Relaxed structures from a DFT study of interstitial H in amorphous InGaZnO4 of low density (4.75 g/cm³)

They can include metastable forms and reference structures, such as a clean host or a free molecule. Learned potentials proposed many of the starting structures, and made any amorphous part.

A periodic cell (Ga24HIn24O96Zn24, charge +1), relaxed in r2SCAN:
169
Lattice="13.9184 0 0 0 13.9184 0 0 0 13.9184" pbc="T T T"
O 4.176 0.53 0.029
O 6.407 2.182 0.12
O 2.019 6.679 0.147
In 13.264 4.231 0.181
Ga 10.317 10.736 0.437
O 12.2 11.56 0.471
O 9.723 12.535 0.505
O 0.514 0.213 0.631
O 13.342 8.721 0.576
O 5.862 11.824 0.567
In 0.259 10.623 0.804
In 6.069 0.13 0.97
O 11.404 0.714 0.985
O 9.061 2.81 0.988
O 6.621 5.149 1.175
O 10.47 7.051 1.273
In 7.029 10.351 1.323
O 13.373 5.769 1.492
Ga 13.136 1.071 1.605
Zn 7.311 3.375 1.578
O 12.792 2.883 1.655
In 0.7 7.386 1.662
O 4.632 7.788 1.71
O 7.472 8.435 1.836
O 2.401 12.357 1.917
Zn 9.729 13.833 1.965
In 10.748 2.791 2.104
O 1.956 9.136 2.125
O 10.357 10.052 2.178
O 7.768 0.308 2.326
Zn 11.775 6.036 2.426
In 6.362 6.741 2.471
Zn 11.963 11.414 2.46
In 9.361 8.03 2.721
O 13.813 11.065 2.795
Ga 3.611 8.751 2.852
O 5.274 13.272 2.921
O 7.804 11.418 2.993
Ga 3.848 12.152 3.02
O 10.86 4.497 3.224
O 10.654 12.528 3.232
O 13.378 0.478 3.301
O 4.567 10.402 3.327
O 10.286 1.315 3.545
O 7.362 3.221 3.49
Ga 6.997 12.972 3.528
O 8.281 6.272 3.602
O 13.879 7.862 3.626
In 0.819 12.85 3.562
Zn 0.812 9.561 3.732
Ga 9.491 11.034 3.731
O 10.948 7.021 4.008
O 5.5 5.694 4.056
In 8.364 1.63 4.255
Ga 9.844 5.528 4.317
O 9.091 9.277 4.34
O 3.517 8.022 4.543
O 2.729 12.625 4.493
In 11.724 13.798 4.571
Zn 12.32 8.133 4.651
In 7.116 4.671 4.937
Ga 5.324 9.974 5.02
O 7.47 13.831 5.042
O 13.352 12.557 5.149
O 6.322 8.414 5.23
O 1.33 10.205 5.482
O 9.929 11.476 5.486
O 6.866 10.875 5.648
In 5.031 6.776 5.741
Ga 7.921 9.245 5.728
O 9.136 4.766 5.807
O 12.166 9.498 5.907
Ga 2.654 11.518 5.923
O 7.642 2.416 6.173
O 4.017 10.323 6.225
Zn 13.435 10.982 6.193
O 10.706 0.379 6.272
In 2.573 8.634 6.325
Ga 10.622 10.158 6.583
O 6.406 5.514 6.745
In 6.818 0.647 6.934
Zn 9.684 12.788 6.9
O 9.126 9.155 7.112
O 5.336 12.961 7.056
O 3.817 7.288 7.289
Ga 6.721 11.748 7.273
In 8.837 3.559 7.44
O 2.299 12.12 7.598
O 8.001 13.007 7.722
Zn 11.224 1.071 7.913
O 13.626 11.145 8.073
O 10.621 11.338 8.098
Zn 3.834 13.076 8.134
O 1.966 9.067 8.267
O 10.208 2.524 8.474
O 7.02 10.444 8.532
Zn 6.427 5.461 8.635
Ga 1.387 10.77 8.604
O 6.048 1.295 8.718
Zn 8.972 10.269 8.763
Zn 3.644 8.243 9.001
Zn 12.306 12.147 9.028
O 12.276 0.217 9.196
O 7.718 3.853 9.175
O 5.074 4.225 9.409
Ga 6.231 2.842 9.66
O 3.637 0.013 9.802
O 4.367 9.901 9.829
Ga 6.057 10.504 10.079
Zn 5.682 0.045 10.155
O 0.605 2.099 10.211
O 7.088 6.535 10.184
Zn 9.89 2.906 10.326
Zn 2.401 1.372 10.38
O 4.306 7.061 10.383
O 1.752 11.11 10.377
Ga 12.781 1.443 10.462
O 9.922 4.97 10.483
O 9.554 9.851 10.513
O 11.876 3.01 10.819
O 12.541 11.252 10.783
O 6.183 12.215 10.757
In 3.953 5.008 10.908
O 1.976 5.596 10.878
Zn 2.651 12.703 10.947
Ga 8.369 5.642 11.135
Ga 5.854 7.559 11.179
O 5.978 1.82 11.277
O 3.082 2.926 11.318
O 6.668 9.22 11.329
Ga 10.875 10.854 11.281
In 1.069 3.779 11.368
In 11.749 5.049 11.404
Zn 3.33 10.195 11.402
Zn 0.258 10.645 11.549
O 13.899 8.659 11.76
O 10.189 12.468 11.821
O 9.034 2.069 11.874
O 1.939 0.23 12.101
O 12.824 0.502 12.091
In 8.623 8.966 12.124
O 13.657 5.248 12.226
In 1.235 7.047 12.16
O 11.551 7.029 12.319
O 7.664 4.49 12.404
O 3.755 11.878 12.367
Ga 7.405 1.602 12.512
O 8.794 6.954 12.518
O 2.911 8.714 12.583
Zn 5.638 12.2 12.615
O 4.694 4.39 12.804
Ga 0.48 1.011 12.898
In 4.461 2.311 12.866
O 5.597 6.954 12.92
Ga 12.437 8.506 12.893
O 10.932 9.681 12.856
Zn 8.55 12.466 12.862
O 7.141 13.721 12.963
O 1.23 11.326 13.149
O 0.617 2.823 13.18
Zn 9.337 3.504 13.172
Ga 6.242 5.244 13.339
H 2.412 9.214 13.25
In 11.494 13.308 13.279
O 10.934 4.643 13.41
Ga 10.282 6.436 13.537
O 8.466 10.41 13.62
In 2.576 12.965 13.84
Zn 3.888 7.318 13.893

A periodic cell (Ga24HIn24O96Zn24, charge +1), relaxed in HSE06:
169
Lattice="13.9184 0 0 0 13.9184 0 0 0 13.9184" pbc="T T T"
O 4.187 0.531 0.003
O 6.416 2.174 0.103
O 2.005 6.694 0.148
In 13.263 4.24 0.188
Ga 10.332 10.734 0.443
O 12.199 11.568 0.485
O 9.732 12.526 0.524
O 13.357 8.727 0.57
O 5.91 11.814 0.551
O 0.511 0.247 0.65
In 0.242 10.631 0.79
In 6.072 0.124 0.942
O 11.408 0.702 1.014
O 9.073 2.863 1.023
O 6.587 5.151 1.171
O 10.459 7.033 1.294
In 7.068 10.354 1.321
O 13.372 5.771 1.496
Ga 13.132 1.093 1.624
O 12.758 2.895 1.645
Zn 7.299 3.386 1.587
In 0.693 7.387 1.664
O 4.631 7.796 1.713
O 7.47 8.438 1.843
O 2.405 12.38 1.905
Zn 9.734 13.822 1.988
In 10.738 2.801 2.15
O 1.959 9.117 2.13
O 10.357 10.056 2.187
O 7.757 0.308 2.305
Zn 11.776 6.028 2.449
In 6.353 6.745 2.451
Zn 11.961 11.41 2.476
In 9.352 8.017 2.728
O 13.828 11.077 2.773
Ga 3.609 8.747 2.86
O 5.265 13.263 2.882
O 7.806 11.427 2.99
Ga 3.839 12.153 3.015
O 13.39 0.5 3.318
O 10.879 4.492 3.277
O 4.547 10.405 3.345
O 10.66 12.525 3.265
O 7.329 3.226 3.508
In 0.817 12.859 3.549
Ga 6.981 12.977 3.499
O 10.259 1.32 3.567
O 8.284 6.257 3.592
O 13.873 7.857 3.622
Zn 0.805 9.559 3.712
Ga 9.483 11.026 3.738
O 5.502 5.725 4.045
O 10.937 7.024 4.03
In 8.326 1.629 4.24
Ga 9.846 5.534 4.337
O 9.055 9.268 4.326
O 3.509 8.02 4.546
O 2.713 12.619 4.481
In 11.742 13.804 4.572
Zn 12.335 8.097 4.686
In 7.111 4.707 4.919
Ga 5.313 9.968 5.031
O 7.413 13.847 5.011
O 13.353 12.538 5.114
O 6.302 8.412 5.264
O 1.324 10.188 5.471
O 9.907 11.437 5.495
In 5.012 6.772 5.736
Ga 7.91 9.238 5.734
O 6.853 10.86 5.66
O 9.111 4.789 5.819
O 12.161 9.482 5.923
Ga 2.635 11.505 5.903
O 7.687 2.373 6.177
O 3.995 10.318 6.217
Zn 13.429 10.974 6.188
O 10.785 0.335 6.299
In 2.566 8.633 6.319
Ga 10.614 10.131 6.591
O 6.375 5.504 6.726
In 6.82 0.638 6.925
Zn 9.719 12.768 6.905
O 9.12 9.126 7.11
O 5.348 12.96 7.079
O 3.781 7.267 7.266
Ga 6.734 11.752 7.272
In 8.85 3.545 7.417
O 2.292 12.12 7.572
O 8.015 13.014 7.685
Zn 11.274 1.119 7.907
O 13.637 11.166 8.062
O 10.622 11.312 8.098
Zn 3.807 13.107 8.099
O 1.963 9.072 8.252
O 10.248 2.57 8.453
O 7.034 10.461 8.541
Zn 6.438 5.44 8.625
Ga 1.391 10.773 8.591
O 6.042 1.284 8.698
Zn 8.982 10.238 8.77
Zn 3.635 8.213 8.989
Zn 12.316 12.153 9.03
O 7.718 3.826 9.133
O 12.285 0.234 9.211
O 5.078 4.208 9.403
Ga 6.233 2.828 9.633
O 3.611 0.014 9.787
O 4.379 9.853 9.843
Zn 5.659 0.04 10.139
Ga 6.053 10.492 10.071
O 0.595 2.117 10.231
O 7.101 6.528 10.181
Zn 9.894 2.934 10.31
Zn 2.39 1.382 10.382
O 4.323 7.023 10.358
O 1.761 11.112 10.362
Ga 12.775 1.453 10.486
O 9.931 4.998 10.489
O 9.561 9.864 10.534
O 6.144 12.202 10.746
O 11.87 3.02 10.825
O 12.544 11.236 10.771
In 3.956 4.989 10.891
O 1.986 5.583 10.904
Zn 2.643 12.71 10.956
Ga 8.39 5.676 11.153
Ga 5.855 7.546 11.162
O 5.981 1.817 11.259
O 3.08 2.921 11.332
O 6.676 9.205 11.314
Ga 10.889 10.858 11.3
In 1.075 3.779 11.388
In 11.749 5.049 11.413
Zn 3.326 10.194 11.395
Zn 0.27 10.64 11.534
O 0 8.646 11.765
O 9.021 2.099 11.869
O 10.22 12.471 11.854
O 1.922 0.23 12.113
O 12.815 0.523 12.121
In 8.614 8.98 12.117
O 13.653 5.238 12.225
In 1.234 7.031 12.165
O 11.574 7.028 12.335
O 7.686 4.535 12.422
O 3.737 11.874 12.377
Ga 7.403 1.596 12.491
O 8.826 6.989 12.518
O 2.909 8.707 12.574
Zn 5.623 12.187 12.609
O 4.714 4.377 12.773
Ga 0.478 1.026 12.916
In 4.478 2.312 12.856
O 5.588 6.952 12.904
Ga 12.454 8.509 12.889
O 10.964 9.692 12.865
Zn 8.571 12.478 12.881
O 7.149 13.72 12.944
O 0.612 2.837 13.194
Zn 9.336 3.511 13.188
H 2.404 9.198 13.235
O 1.206 11.348 13.151
Ga 6.238 5.25 13.33
In 11.505 13.314 13.31
O 10.937 4.658 13.405
Ga 10.3 6.45 13.545
O 8.491 10.398 13.623
In 2.573 12.974 13.836
Zn 3.884 7.335 13.897

A periodic cell (Ga24HIn24O96Zn24, charge +1), relaxed in r2SCAN:
169
Lattice="13.9184 0 0 0 13.9184 0 0 0 13.9184" pbc="T T T"
O 4.147 0.621 0.106
O 6.341 2.216 0.099
O 1.295 6.282 0.182
O 12.104 11.509 0.257
In 0.015 4.448 0.409
Ga 10.276 10.807 0.369
O 9.665 12.618 0.471
O 5.844 11.804 0.592
O 0.728 0.363 0.693
O 13.458 8.958 0.797
In 6.036 0.133 1.004
O 11.526 0.712 0.981
O 9.026 2.676 0.961
In 1.048 10.482 0.958
O 6.662 5.152 1.139
O 10.413 6.995 1.286
In 7.101 10.383 1.31
O 12.886 2.924 1.469
Zn 7.304 3.358 1.544
Ga 13.251 1.121 1.616
O 4.651 7.72 1.728
In 0.48 7.364 1.834
O 7.454 8.446 1.828
O 2.536 12.057 1.758
In 10.825 2.743 1.917
O 13.351 5.617 1.972
Zn 9.766 13.82 1.953
O 10.345 10.017 2.072
O 1.97 9 2.232
Zn 12.148 11.32 2.179
O 7.729 0.296 2.326
Zn 11.593 5.882 2.428
In 6.403 6.694 2.498
In 9.347 8.036 2.71
O 0.045 11.102 2.744
Ga 3.646 8.651 2.912
O 7.896 11.43 2.967
Ga 3.89 12.041 2.973
O 5.282 13.201 2.963
O 10.851 12.436 3.079
O 10.654 4.358 3.181
O 13.408 0.502 3.324
O 4.587 10.309 3.328
O 10.279 1.256 3.426
O 7.283 3.192 3.44
Ga 7.026 12.933 3.547
O 8.24 6.307 3.583
Ga 9.625 11.04 3.63
In 0.77 12.85 3.68
O 13.82 7.909 3.798
Zn 0.712 9.591 3.83
O 10.882 6.926 4.035
In 8.364 1.627 4.145
O 5.479 5.674 4.077
Ga 9.732 5.462 4.293
O 9.182 9.309 4.329
O 2.721 12.553 4.419
In 11.694 13.73 4.521
O 3.541 7.97 4.602
Zn 12.185 8.068 4.731
In 6.999 4.53 4.976
Ga 5.334 9.948 5.024
O 7.54 13.829 5.032
O 6.363 8.414 5.228
O 13.329 12.545 5.224
O 9.984 11.578 5.389
O 1.353 10.198 5.535
O 6.855 10.913 5.583
Ga 7.949 9.3 5.665
O 9.043 4.736 5.799
In 5.069 6.778 5.774
O 12.126 9.511 5.913
Ga 2.675 11.517 5.924
O 7.512 2.449 6.078
O 10.716 0.424 6.207
O 4.038 10.324 6.231
Zn 13.441 10.939 6.233
In 2.595 8.63 6.374
Ga 10.604 10.258 6.542
O 6.364 5.448 6.76
Zn 9.615 12.875 6.8
In 6.787 0.66 6.889
O 5.287 12.989 6.969
O 9.097 9.284 7.085
Ga 6.66 11.763 7.223
O 3.887 7.334 7.339
In 8.769 3.496 7.389
O 2.304 12.116 7.597
O 7.954 13.003 7.688
Zn 11.254 0.985 7.908
O 10.597 11.437 8.04
O 13.651 11.059 8.102
Zn 3.815 13.141 8.091
O 1.996 9.068 8.312
O 9.946 2.227 8.384
O 6.931 10.478 8.502
Zn 6.437 5.446 8.64
O 5.997 1.284 8.684
Zn 8.915 10.4 8.726
Ga 1.417 10.768 8.664
Zn 12.304 12.085 8.969
O 12.414 0.135 9.093
Zn 3.668 8.29 9.055
O 7.684 3.769 9.157
O 5.052 4.259 9.405
Ga 6.146 2.83 9.636
O 3.593 0.049 9.76
O 4.307 9.909 9.984
Zn 5.622 0.048 10.14
O 7.204 6.555 10.086
Ga 5.997 10.542 10.073
Zn 9.589 2.687 10.197
O 0.565 2.174 10.268
Ga 12.843 1.27 10.45
Zn 2.386 1.435 10.358
O 9.92 4.807 10.392
O 4.393 7.056 10.365
O 1.757 11.13 10.437
O 9.55 9.969 10.453
O 11.586 2.561 10.671
O 12.542 11.319 10.777
O 6.163 12.243 10.754
In 3.924 5.065 10.898
O 1.947 5.732 11.045
Zn 2.692 12.717 10.95
Ga 8.462 5.647 11.065
Ga 5.975 7.566 11.072
O 3.091 3.016 11.233
O 6.723 9.247 11.247
O 5.855 1.818 11.26
Ga 10.884 10.908 11.268
In 1.081 3.878 11.386
In 11.585 4.394 11.496
Zn 3.252 10.147 11.611
Zn 0.239 10.84 11.657
O 10.206 12.538 11.796
O 8.874 2.044 11.861
O 0.057 8.842 11.929
O 2.024 0.333 12.066
In 8.662 9.023 12.053
O 12.979 0.52 12.159
O 13.378 4.992 12.236
O 7.624 4.583 12.329
O 9.063 7.021 12.294
In 1.448 7.319 12.309
O 3.752 11.905 12.398
Ga 7.265 1.569 12.496
H 12.642 6.389 12.624
Zn 5.636 12.181 12.629
O 4.66 4.475 12.807
O 11.946 7.079 12.79
O 2.98 8.661 12.806
O 10.896 9.637 12.794
Zn 8.558 12.578 12.799
Ga 0.615 1.14 12.945
In 4.374 2.384 12.879
O 5.861 7.059 12.865
O 7.052 13.706 12.973
Ga 12.565 8.819 13.118
Zn 9.082 3.502 13.182
O 1.132 11.575 13.214
O 1.009 2.924 13.264
Ga 6.232 5.284 13.319
In 11.547 13.33 13.26
O 10.65 4.639 13.363
Ga 10.316 6.44 13.521
O 8.461 10.457 13.554
Zn 4.348 7.839 13.79
In 2.599 13.074 13.833

A periodic cell (Ga24HIn24O96Zn24, charge +1), relaxed in HSE06:
169
Lattice="13.9184 0 0 0 13.9184 0 0 0 13.9184" pbc="T T T"
O 4.157 0.617 0.066
O 6.354 2.204 0.071
O 1.293 6.283 0.188
O 12.112 11.539 0.305
In 0.001 4.454 0.415
Ga 10.302 10.813 0.385
O 9.676 12.617 0.492
O 5.897 11.801 0.564
O 0.725 0.384 0.718
O 13.484 8.971 0.799
In 6.035 0.124 0.963
O 11.531 0.719 1.017
O 9.041 2.728 0.986
In 1.042 10.512 0.974
O 6.623 5.154 1.132
O 10.414 6.997 1.303
In 7.138 10.39 1.302
O 12.873 2.937 1.498
Zn 7.29 3.368 1.543
Ga 13.255 1.142 1.645
O 4.652 7.728 1.735
O 2.581 12.012 1.692
In 0.483 7.369 1.826
O 7.449 8.456 1.822
O 13.336 5.641 1.946
In 10.819 2.75 1.961
Zn 9.765 13.82 1.972
O 10.338 10.034 2.093
O 1.969 9.005 2.226
Zn 12.138 11.345 2.222
O 7.706 0.298 2.297
Zn 11.59 5.884 2.464
In 6.401 6.692 2.486
In 9.336 8.037 2.708
O 0.055 11.136 2.762
Ga 3.639 8.648 2.916
O 5.255 13.193 2.915
O 7.881 11.441 2.969
Ga 3.873 12.028 2.955
O 10.83 12.447 3.129
O 10.659 4.357 3.225
O 13.396 0.521 3.358
O 7.237 3.189 3.446
O 4.566 10.307 3.352
O 10.241 1.269 3.451
O 8.243 6.316 3.538
Ga 6.992 12.943 3.508
Ga 9.598 11.036 3.651
O 13.823 7.903 3.787
Zn 0.713 9.587 3.812
In 0.726 12.866 3.751
In 8.313 1.623 4.12
O 5.488 5.685 4.073
O 10.867 6.927 4.062
Ga 9.706 5.474 4.296
O 9.137 9.299 4.319
O 2.687 12.537 4.394
In 11.676 13.757 4.537
O 3.511 7.951 4.594
Zn 12.209 8.026 4.758
In 6.96 4.51 4.986
Ga 5.33 9.944 5.037
O 7.458 13.852 4.992
O 6.339 8.405 5.263
O 13.283 12.547 5.251
O 9.945 11.535 5.415
O 1.336 10.187 5.528
O 6.849 10.889 5.608
Ga 7.936 9.28 5.68
O 8.986 4.764 5.792
In 5.044 6.766 5.766
O 12.116 9.487 5.925
Ga 2.659 11.496 5.904
O 7.528 2.433 6.072
O 10.74 0.399 6.242
O 4.012 10.306 6.216
Zn 13.424 10.919 6.244
In 2.579 8.617 6.36
Ga 10.591 10.221 6.548
O 6.311 5.423 6.753
Zn 9.655 12.843 6.841
In 6.761 0.657 6.861
O 5.289 12.976 6.982
O 9.098 9.232 7.089
Ga 6.683 11.774 7.227
O 3.845 7.305 7.309
In 8.788 3.487 7.354
O 2.294 12.113 7.566
O 7.957 13.039 7.65
Zn 11.31 1.052 7.899
O 10.601 11.402 8.044
O 13.66 11.075 8.104
Zn 3.782 13.165 8.057
O 1.993 9.066 8.29
O 10.082 2.375 8.358
O 6.965 10.498 8.509
O 5.967 1.276 8.647
Zn 6.446 5.424 8.639
Ga 1.421 10.762 8.649
Zn 8.941 10.34 8.741
Zn 3.663 8.257 9.034
Zn 12.315 12.097 8.981
O 12.411 0.157 9.117
O 7.694 3.723 9.115
O 5.059 4.237 9.405
Ga 6.149 2.809 9.603
O 3.563 0.051 9.741
O 4.333 9.859 9.978
Zn 5.597 0.045 10.114
O 7.224 6.545 10.081
Ga 6.005 10.527 10.059
Zn 9.606 2.747 10.176
O 0.551 2.194 10.284
O 4.423 7.014 10.324
Zn 2.368 1.441 10.367
O 9.939 4.856 10.393
O 1.775 11.118 10.417
Ga 12.832 1.285 10.48
O 9.578 9.969 10.481
O 11.586 2.578 10.721
O 6.133 12.233 10.728
O 12.557 11.302 10.773
In 3.926 5.045 10.883
Zn 2.686 12.716 10.945
O 1.96 5.716 11.062
Ga 8.491 5.687 11.086
Ga 5.981 7.556 11.052
O 5.864 1.808 11.232
O 6.743 9.232 11.227
O 3.084 3.009 11.256
Ga 10.911 10.909 11.297
In 1.08 3.879 11.406
In 11.595 4.423 11.489
Zn 3.266 10.135 11.593
Zn 0.263 10.818 11.642
O 8.866 2.073 11.836
O 10.247 12.538 11.834
O 0.077 8.818 11.935
O 1.998 0.322 12.071
In 8.664 9.037 12.055
O 12.97 0.534 12.189
O 13.381 5.002 12.239
O 7.659 4.62 12.344
O 9.088 7.057 12.308
In 1.463 7.303 12.317
O 3.752 11.898 12.383
Ga 7.272 1.563 12.464
H 12.649 6.394 12.636
Zn 5.637 12.174 12.608
O 4.688 4.463 12.773
O 5.862 7.057 12.843
O 11.962 7.084 12.813
O 3.01 8.622 12.763
O 10.941 9.657 12.818
Zn 8.587 12.587 12.817
In 4.403 2.385 12.861
O 7.068 13.704 12.942
Ga 0.611 1.141 12.968
Ga 12.593 8.815 13.125
Zn 9.104 3.5 13.182
O 1.132 11.567 13.214
O 0.977 2.932 13.274
O 10.655 4.663 13.339
Ga 6.241 5.29 13.303
In 11.564 13.341 13.3
Ga 10.331 6.454 13.536
O 8.494 10.45 13.558
Zn 4.362 7.833 13.795
In 2.607 13.064 13.81

A periodic cell (Ga24HIn24O96Zn24, charge +1), relaxed in r2SCAN:
169
Lattice="13.9184 0 0 0 13.9184 0 0 0 13.9184" pbc="T T T"
O 4.172 0.45 0.037
O 6.295 2.193 0.063
O 1.62 6.169 0.273
In 0.159 4.417 0.445
Ga 10.34 10.736 0.441
O 12.227 11.496 0.452
O 9.778 12.552 0.518
O 5.842 11.811 0.593
O 0.623 0.255 0.666
O 13.305 8.629 0.659
In 0.332 10.482 0.788
O 8.965 2.645 0.903
In 6.061 0.111 0.987
O 11.481 0.729 0.974
O 6.617 5.171 1.144
O 10.451 7.136 1.269
In 7.067 10.381 1.339
O 12.886 2.941 1.391
Zn 7.28 3.354 1.537
Ga 13.214 1.144 1.58
O 4.635 7.828 1.679
In 10.8 2.831 1.803
In 0.635 7.336 1.827
O 7.469 8.446 1.831
O 13.422 5.645 1.931
O 2.423 12.331 1.939
Zn 9.76 13.874 1.948
O 1.914 9.092 2.113
O 10.362 10.07 2.193
O 7.766 0.311 2.304
Zn 11.658 5.987 2.342
Zn 12 11.447 2.435
In 6.376 6.755 2.49
O 13.849 11.087 2.745
In 9.357 8.055 2.754
Ga 3.587 8.775 2.837
O 7.833 11.437 3.001
Ga 3.862 12.17 3.05
O 5.295 13.278 2.958
O 10.691 4.451 3.059
O 10.692 12.556 3.222
O 13.439 0.565 3.288
O 4.55 10.406 3.326
O 10.326 1.388 3.419
O 7.289 3.22 3.446
In 0.836 12.88 3.52
Ga 7.029 12.988 3.54
O 8.246 6.288 3.587
Zn 0.775 9.625 3.749
Ga 9.529 11.06 3.726
O 13.909 7.913 3.791
O 5.471 5.703 4.036
O 10.925 6.974 4.011
In 8.412 1.679 4.162
Ga 9.804 5.486 4.254
O 9.096 9.301 4.36
O 3.511 8.04 4.516
O 2.733 12.657 4.509
In 11.748 13.885 4.51
Zn 12.271 8.095 4.702
In 7.075 4.641 4.932
Ga 5.296 9.978 5.023
O 7.565 13.869 5.018
O 13.341 12.579 5.085
O 6.311 8.428 5.225
O 1.315 10.252 5.491
O 9.916 11.503 5.482
O 6.834 10.9 5.633
In 5.007 6.793 5.725
Ga 7.902 9.282 5.726
O 9.119 4.752 5.762
O 12.128 9.522 5.91
Ga 2.638 11.545 5.935
O 7.639 2.448 6.11
O 10.747 0.43 6.243
O 3.992 10.331 6.228
Zn 13.399 11.02 6.168
In 2.521 8.646 6.29
Ga 10.594 10.191 6.598
O 6.37 5.514 6.712
In 6.844 0.671 6.885
Zn 9.69 12.846 6.854
O 5.335 13.01 7.009
O 9.078 9.218 7.134
O 3.761 7.299 7.25
Ga 6.702 11.777 7.258
In 8.896 3.516 7.382
O 2.297 12.137 7.617
O 8.003 13.018 7.695
Zn 11.292 1.049 7.912
O 13.622 11.183 8.046
O 10.593 11.385 8.1
Zn 3.838 13.103 8.098
O 1.936 9.087 8.241
O 10.26 2.512 8.444
O 6.946 10.492 8.545
Zn 6.495 5.466 8.591
Ga 1.367 10.784 8.618
O 6.112 1.293 8.702
Zn 8.918 10.346 8.777
Zn 3.606 8.286 8.971
Zn 12.287 12.131 9.031
O 7.778 3.845 9.122
O 12.3 0.206 9.235
O 5.164 4.215 9.396
Ga 6.312 2.829 9.654
O 3.64 13.906 9.792
O 4.291 9.856 9.953
Zn 5.68 0.04 10.112
O 7.188 6.582 10.077
Ga 5.965 10.525 10.089
O 4.416 6.994 10.179
O 0.616 2.1 10.266
Zn 9.886 2.904 10.287
Zn 2.404 1.347 10.363
O 1.733 11.074 10.401
Ga 12.793 1.406 10.527
O 9.523 9.909 10.518
O 9.952 4.926 10.59
In 3.903 5.028 10.72
O 12.538 11.222 10.766
O 6.125 12.228 10.774
O 11.827 2.918 10.889
O 1.968 5.612 10.951
Ga 5.903 7.568 11.031
Zn 2.716 12.628 10.956
Ga 8.389 5.658 11.097
O 3.171 2.95 11.223
O 5.929 1.803 11.256
O 6.661 9.236 11.291
Ga 10.883 10.847 11.3
In 1.082 3.782 11.386
Zn 3.19 10.03 11.576
Zn 0.235 10.607 11.57
In 11.711 4.87 11.7
O 8.914 2.073 11.785
O 10.258 12.488 11.849
O 13.865 8.637 11.851
O 2.049 0.242 12.09
In 8.599 9.003 12.12
O 12.96 0.537 12.178
O 7.481 4.498 12.262
In 1.282 7.078 12.309
O 13.649 5.095 12.351
O 11.533 6.935 12.432
O 3.728 11.765 12.415
Ga 7.341 1.557 12.5
O 8.703 6.977 12.511
O 2.872 8.447 12.587
Zn 5.606 12.163 12.638
In 4.376 2.176 12.801
O 5.646 6.997 12.798
Ga 0.638 1.075 12.945
O 4.548 4.458 12.941
O 10.911 9.642 12.859
Zn 8.612 12.519 12.879
Ga 12.398 8.435 12.957
O 7.134 13.694 12.985
Zn 9.119 3.49 13.11
O 1.125 11.416 13.152
O 1.122 2.841 13.285
Ga 6.277 5.359 13.322
In 11.607 13.28 13.303
O 10.588 4.645 13.524
H 3.855 4.83 13.513
Ga 10.15 6.451 13.571
O 8.475 10.443 13.626
Zn 4.131 7.816 13.79
In 2.555 12.904 13.852
